Relaxed structures from a DFT study of the gas-phase reaction HfI4 + Si(NH2)(OSiH3)3 → Hf(NH2)I3 + SiI(OSiH3)3; second reactant: a molecular model of an amino group on oxide, surface modeled: silicon oxynitride

They can include metastable forms and fragments. Learned potentials proposed many of the starting structures.

A free molecule (2 H, 1 Hf, 3 I and 1 N atoms, singlet), relaxed in ωB97X-D3(BJ):
7
pbc="F F F"
Hf 0.025 -0.67 -0.004
I -2.2 -1.595 1.141
I 0.089 -1.481 -2.543
I 2.19 -1.376 1.371
N -0.025 1.318 0.006
H -0.657 1.896 -0.536
H 0.578 1.909 0.565

The reactants' complex (11 H, 1 Hf, 4 I, 1 N, 3 O and 4 Si atoms, singlet), relaxed in ωB97X-D3(BJ):
24
pbc="F F F"
Hf 0.338 -2.56 0.228
I -1.739 -3.679 -1.053
I 1.85 -4.538 1.188
I 1.87 -2.071 -2.015
I -0.992 -2.033 2.59
N 1.674 -0.774 1.043
H 2.603 -0.83 0.638
H 1.721 -0.816 2.056
Si 0.654 0.495 0.396
O 1.428 1.371 -0.689
Si 1.552 1.672 -2.314
H 1.44 3.141 -2.484
H 2.863 1.2 -2.804
H 0.436 1.002 -3.022
O 0.04 1.398 1.559
Si -1.347 1.727 2.404
H -1.532 3.198 2.361
H -2.492 1.059 1.743
H -1.191 1.273 3.801
O -0.507 -0.457 -0.31
Si -1.905 -0.055 -1.167
H -1.79 -0.586 -2.536
H -3.074 -0.569 -0.434
H -1.901 1.432 -1.177
